Relaxed crystal structures

GdIrSnH2 (P63/mmc), relaxed in r2SCAN:
{"group": "P6_3/mmc", "cell": {"a": 4.534, "c": 8.237}, "sites": [["Gd", "2a", 0, 0, 0], ["Ir", "2c", "1/3", "2/3", 0.25], ["Sn", "2d", "1/3", "2/3", 0.75], ["H", "4f", "1/3", "2/3", 0.0456]]}

GdIrBeH2 (P63/mmc), relaxed in r2SCAN:
{"group": "P6_3/mmc", "cell": {"a": 4.042, "c": 8.43}, "sites": [["Gd", "2a", 0, 0, 0], ["Ir", "2c", "1/3", "2/3", 0.25], ["Be", "2d", "1/3", "2/3", 0.75], ["H", "4f", "1/3", "2/3", 0.0526]]}

GdIrH2 (P63/mmc), relaxed in r2SCAN:
{"group": "P6_3/mmc", "cell": {"a": 4.035, "c": 7.645}, "sites": [["Gd", "2a", 0, 0, 0], ["Ir", "2c", "1/3", "2/3", 0.25], ["H", "4f", "1/3", "2/3", 0.0322]]}

GdIrH2 (Cmcm), relaxed in r2SCAN:
{"group": "Cmcm", "cell": {"a": 3.84, "b": 11.395, "c": 4.571}, "sites": [["Gd", "4c", 0, 0.1257, 0.25], ["Ir", "4c", 0, 0.4194, 0.25], ["H", "8f", 0, 0.3131, 0.5003]]}

GdScIr2H4 (Amm2), relaxed in r2SCAN:
{"group": "Amm2", "cell": {"a": 4.549, "b": 3.605, "c": 11.242}, "sites": [["Gd", "2a", 0, 0, 0.127], ["Sc", "2b", 0.5, 0, 0.882], ["Ir", "2a", 0, 0, 0.4135], ["Ir", "2b", 0.5, 0, 0.5751], ["H", "4c", 0.2652, 0, 0.3124], ["H", "4c", 0.2698, 0, 0.6897]]}

GdThIr2H4 (Amm2), relaxed in r2SCAN:
{"group": "Amm2", "cell": {"a": 4.491, "b": 4.055, "c": 11.486}, "sites": [["Gd", "2a", 0, 0, 0.13], ["Th", "2b", 0.5, 0, 0.8828], ["Ir", "2a", 0, 0, 0.4146], ["Ir", "2b", 0.5, 0, 0.5792], ["H", "4c", 0.2598, 0, 0.31], ["H", "4c", 0.2421, 0, 0.684]]}

GdZrIr2H4 (Amm2), relaxed in r2SCAN:
{"group": "Amm2", "cell": {"a": 4.51, "b": 3.713, "c": 11.172}, "sites": [["Gd", "2a", 0, 0, 0.128], ["Zr", "2b", 0.5, 0, 0.8853], ["Ir", "2a", 0, 0, 0.4091], ["Ir", "2b", 0.5, 0, 0.57], ["H", "4c", 0.2718, 0, 0.309], ["H", "4c", 0.2686, 0, 0.6869]]}

CaGdIr2H4 (Amm2), relaxed in r2SCAN:
{"group": "Amm2", "cell": {"a": 4.463, "b": 4.073, "c": 11.171}, "sites": [["Gd", "2a", 0, 0, 0.126], ["Ca", "2b", 0.5, 0, 0.8613], ["Ir", "2a", 0, 0, 0.4332], ["Ir", "2b", 0.5, 0, 0.5658], ["H", "4c", 0.2377, 0, 0.3182], ["H", "4c", 0.2552, 0, 0.6778]]}

Gd2IrPtH4 (Amm2), relaxed in r2SCAN:
{"group": "Amm2", "cell": {"a": 4.491, "b": 3.99, "c": 11.356}, "sites": [["Gd", "2a", 0, 0, 0.126], ["Gd", "2b", 0.5, 0, 0.8734], ["Ir", "2a", 0, 0, 0.4207], ["Pt", "2b", 0.5, 0, 0.5812], ["H", "4c", 0.2554, 0, 0.3154], ["H", "4c", 0.2396, 0, 0.6864]]}
